Relaxed structures: Cmcm ScSi(001) on F-43m CdSe(110)

7 cells of ScSi(001) on 5 of CdSe(110), with [3-10] along [1-1-2]; the film is strained by +0.5% and −4.7% in the plane and +2.4% along its normal. The learned potential PET-MAD placed the film on the substrate, for up to three pairs of terminations. DFT then relaxed up to 6 Å on each side of the interface, with the rest of the substrate held and the rest of the film rigid, and the same atoms of each slab alone.

The interface (55 Cd, 49 Sc, 55 Se and 49 Si atoms), relaxed in r2SCAN+rVV10:
208
Lattice="4.3211 6.1109 0 -12.9632 12.2218 0 0 0 50.4" pbc="T T F"
Se -6.476 7.804 7.498
Se -2.155 7.804 7.498
Se 2.166 7.804 7.498
Se -10.797 13.915 7.498
Se -6.476 13.915 7.498
Cd 0.005 0.479 8.23
Cd -4.316 6.59 8.23
Cd 0.005 6.59 8.23
Cd -8.637 12.701 8.23
Cd -4.316 12.701 8.23
Cd -2.156 3.071 9.722
Cd 2.165 3.071 9.722
Cd -6.477 9.182 9.722
Cd -2.156 9.182 9.722
Cd -6.477 15.293 9.722
Se -4.318 4.598 9.892
Se 0.004 4.598 9.892
Se -8.639 10.708 9.892
Se -4.318 10.708 9.892
Se -8.639 16.819 9.892
Cd 0.005 0.041 12.049
Cd -4.316 6.152 12.049
Cd 0.005 6.152 12.049
Se -6.477 7.685 11.959
Se -2.156 7.685 11.959
Se 2.165 7.685 11.959
Cd -8.637 12.262 12.049
Cd -4.316 12.263 12.049
Se -10.798 13.796 11.959
Se -6.477 13.796 11.959
Cd -2.16 3.056 14.154
Cd 2.16 3.055 14.154
Se -4.321 4.583 14.154
Se 0 4.583 14.154
Cd -6.482 9.166 14.154
Cd -2.16 9.166 14.154
Se -8.642 10.694 14.154
Se -4.321 10.694 14.154
Cd -6.482 15.277 14.154
Se -8.642 16.805 14.154
Cd 0 0 16.315
Cd -4.321 6.111 16.315
Cd 0 6.111 16.315
Se -6.482 7.639 16.315
Se -2.16 7.639 16.315
Se 2.161 7.639 16.315
Cd -8.642 12.222 16.315
Cd -4.321 12.222 16.315
Se -10.803 13.75 16.315
Se -6.482 13.749 16.315
Cd -2.16 3.056 18.475
Cd 2.16 3.055 18.475
Se -4.321 4.583 18.475
Se 0 4.583 18.475
Cd -6.482 9.166 18.475
Cd -2.16 9.166 18.475
Se -8.642 10.694 18.475
Se -4.321 10.694 18.475
Cd -6.482 15.277 18.475
Se -8.642 16.805 18.475
Cd 0 0 20.636
Cd -4.321 6.111 20.636
Cd 0 6.111 20.636
Se -6.482 7.639 20.636
Se -2.16 7.639 20.636
Se 2.161 7.639 20.636
Cd -8.642 12.222 20.636
Cd -4.321 12.222 20.636
Se -10.803 13.75 20.636
Se -6.482 13.749 20.636
Cd -2.16 3.056 22.796
Cd 2.16 3.055 22.796
Se -4.321 4.583 22.796
Se 0 4.583 22.796
Cd -6.482 9.166 22.796
Cd -2.16 9.166 22.796
Se -8.642 10.694 22.796
Se -4.321 10.694 22.796
Cd -6.482 15.277 22.796
Se -8.642 16.805 22.796
Se -6.476 13.645 24.842
Cd -4.271 6.193 24.88
Se -6.467 7.628 24.905
Cd -8.729 12.291 24.895
Se -10.92 13.715 24.905
Cd 0.074 6.063 25.004
Cd 4.212 6.088 24.972
Se -2.083 7.658 25.006
Cd -4.282 12.193 24.969
Se 2.137 7.743 25.076
Cd -6.514 9.328 26.897
Se -8.745 10.665 26.948
Cd -6.553 15.259 26.895
Se -8.779 16.61 26.964
Se -4.341 4.752 27.093
Cd -2.107 9.228 27.115
Cd -2.124 3.273 27.161
Se -4.294 10.723 27.158
Cd -10.928 15.081 27.162
Se 0.089 4.679 27.256
Se -6.772 13.741 29.032
Se -6.73 7.973 29.121
Se -10.976 13.281 29.136
Cd -4.883 6.005 29.323
Cd -8.672 11.829 29.283
Cd -4.526 12.312 29.266
Cd -8.697 17.626 29.419
Cd 1.313 5.514 29.572
Se -2.048 8.448 29.8
Se -2.482 3.264 29.909
Sc -7.544 7.863 31.646
Sc -0.252 9.569 31.596
Si -8.349 10.668 31.626
Sc -10.754 12.314 31.614
Sc -6.929 13.155 31.588
Si -7.771 15.962 31.637
Si 1.493 2.849 31.691
Sc -0.798 4.317 31.726
Si -1.571 6.987 31.733
Si 2.197 7.853 31.703
Sc -3.951 8.677 31.653
Si -4.592 11.449 31.716
Si -5.205 6.114 31.833
Sc 2.834 5.199 31.919
Si -2.557 3.318 33.532
Sc 0.437 6.906 33.528
Si -5.628 7.735 33.548
Si -1.941 8.589 33.534
Sc -10.039 9.553 33.486
Sc -6.342 10.411 33.527
Si -8.709 12.115 33.474
Si -4.99 12.971 33.496
Sc -9.425 14.784 33.538
Sc -0.134 1.68 33.564
Si 1.122 4.197 33.64
Sc -3.243 6.013 33.65
Sc -2.635 11.257 33.616
Si -8.054 17.327 33.577
Sc 2.866 5.278 35.44
Si -1.538 7.08 35.425
Sc -7.631 7.894 35.421
Si 2.16 7.935 35.41
Sc -3.93 8.76 35.437
Sc -0.226 9.623 35.449
Si -8.337 10.552 35.4
Si -4.644 11.429 35.432
Sc -10.697 12.264 35.443
Sc -7.006 13.125 35.414
Si -7.696 15.792 35.424
Si 1.55 2.699 35.461
Sc -0.859 4.398 35.452
Si -5.251 6.191 35.466
Sc -0.166 1.682 37.304
Si -2.545 3.371 37.304
Si 1.159 4.243 37.304
Sc -3.253 6.047 37.304
Sc 0.451 6.92 37.304
Si -5.631 7.736 37.304
Si -1.927 8.608 37.304
Sc -10.043 9.539 37.304
Sc -6.339 10.411 37.304
Sc -2.635 11.284 37.304
Si -8.718 12.1 37.304
Si -5.014 12.973 37.304
Sc -9.426 14.776 37.304
Si -8.1 17.338 37.304
Sc -0.85 4.445 39.15
Sc 2.854 5.318 39.15
Sc -7.64 7.937 39.15
Sc -3.936 8.81 39.15
Sc -0.232 9.683 39.15
Sc -10.726 12.302 39.15
Sc -7.022 13.175 39.15
Si 1.531 2.745 39.151
Si -5.259 6.237 39.151
Si -1.556 7.11 39.151
Si 2.148 7.983 39.151
Si -8.346 10.602 39.151
Si -4.642 11.475 39.151
Si -7.729 15.84 39.151
Sc -0.171 1.698 41.044
Si -2.547 3.377 41.022
Si 1.157 4.25 41.022
Sc -3.257 6.063 41.044
Sc 0.447 6.936 41.044
Si -5.633 7.742 41.022
Si -1.93 8.615 41.022
Sc -10.047 9.555 41.044
Sc -6.344 10.428 41.044
Sc -2.64 11.301 41.044
Si -8.72 12.107 41.022
Si -5.016 12.98 41.022
Sc -9.43 14.793 41.044
Si -8.103 17.345 41.022
Sc -0.843 4.418 42.849
Sc 2.861 5.291 42.849
Sc -7.633 7.91 42.849
Sc -3.929 8.783 42.849
Sc -0.226 9.656 42.849
Sc -10.72 12.275 42.849
Sc -7.016 13.148 42.849
Si 1.485 2.906 42.944
Si -5.305 6.398 42.944
Si -1.601 7.271 42.944
Si 2.102 8.144 42.944
Si -8.392 10.763 42.944
Si -4.688 11.636 42.944
Si -7.774 16.001 42.944

The strained slab of Cmcm ScSi(001) alone (49 Sc and 49 Si atoms), relaxed in r2SCAN+rVV10:
98
Lattice="4.3211 6.1109 0 -12.9632 12.2218 0 0 0 25.6" pbc="T T F"
Si 1.484 2.87 7.114
Si -5.306 6.362 7.114
Si -1.602 7.235 7.114
Si 2.101 8.108 7.114
Si -8.393 10.727 7.114
Si -4.689 11.6 7.114
Si -7.775 15.964 7.114
Sc -0.838 4.388 7.211
Sc 2.866 5.261 7.211
Sc -7.628 7.88 7.211
Sc -3.924 8.753 7.211
Sc -0.22 9.626 7.211
Sc -10.714 12.245 7.211
Sc -7.011 13.118 7.211
Sc -0.172 1.685 9.029
Si -2.539 3.337 9.036
Si 1.165 4.21 9.036
Sc -3.258 6.049 9.029
Sc 0.446 6.922 9.029
Si -5.626 7.702 9.036
Si -1.922 8.575 9.036
Sc -10.048 9.541 9.029
Sc -6.345 10.414 9.029
Sc -2.641 11.287 9.029
Si -8.712 12.067 9.036
Si -5.008 12.94 9.036
Sc -9.431 14.779 9.029
Si -8.095 17.305 9.036
Si 1.541 2.687 10.93
Sc -0.843 4.393 10.926
Sc 2.861 5.266 10.926
Si -5.25 6.179 10.93
Si -1.546 7.052 10.93
Sc -7.633 7.885 10.926
Si 2.158 7.925 10.93
Sc -3.93 8.758 10.926
Sc -0.226 9.631 10.926
Si -8.336 10.544 10.93
Si -4.632 11.417 10.93
Sc -10.72 12.25 10.926
Sc -7.016 13.123 10.926
Si -7.719 15.782 10.93
Sc -0.165 1.66 12.802
Si -2.544 3.349 12.802
Si 1.16 4.222 12.802
Sc -3.252 6.025 12.802
Sc 0.452 6.898 12.802
Si -5.63 7.714 12.802
Si -1.926 8.587 12.802
Sc -10.042 9.517 12.802
Sc -6.338 10.39 12.802
Sc -2.634 11.263 12.802
Si -8.717 12.079 12.802
Si -5.013 12.952 12.802
Sc -9.425 14.755 12.802
Si -8.1 17.317 12.802
Si 1.532 2.724 14.649
Sc -0.849 4.424 14.648
Sc 2.855 5.297 14.648
Si -5.258 6.216 14.649
Si -1.555 7.089 14.649
Sc -7.639 7.915 14.648
Si 2.149 7.962 14.649
Sc -3.935 8.789 14.648
Sc -0.231 9.662 14.648
Si -8.345 10.581 14.649
Si -4.641 11.454 14.649
Sc -10.725 12.281 14.648
Sc -7.021 13.153 14.648
Si -7.728 15.819 14.649
Sc -0.17 1.677 16.542
Si -2.546 3.356 16.52
Si 1.158 4.229 16.52
Sc -3.256 6.042 16.542
Sc 0.448 6.915 16.542
Si -5.632 7.721 16.52
Si -1.929 8.594 16.52
Sc -10.046 9.534 16.542
Sc -6.343 10.407 16.542
Sc -2.639 11.28 16.542
Si -8.719 12.086 16.52
Si -5.015 12.959 16.52
Sc -9.429 14.772 16.542
Si -8.102 17.324 16.52
Sc -0.842 4.397 18.347
Sc 2.862 5.27 18.347
Sc -7.632 7.889 18.347
Sc -3.928 8.762 18.347
Sc -0.225 9.635 18.347
Sc -10.719 12.254 18.347
Sc -7.015 13.127 18.347
Si 1.486 2.885 18.442
Si -5.304 6.377 18.442
Si -1.6 7.25 18.442
Si 2.103 8.123 18.442
Si -8.391 10.742 18.442
Si -4.687 11.615 18.442
Si -7.773 15.98 18.442
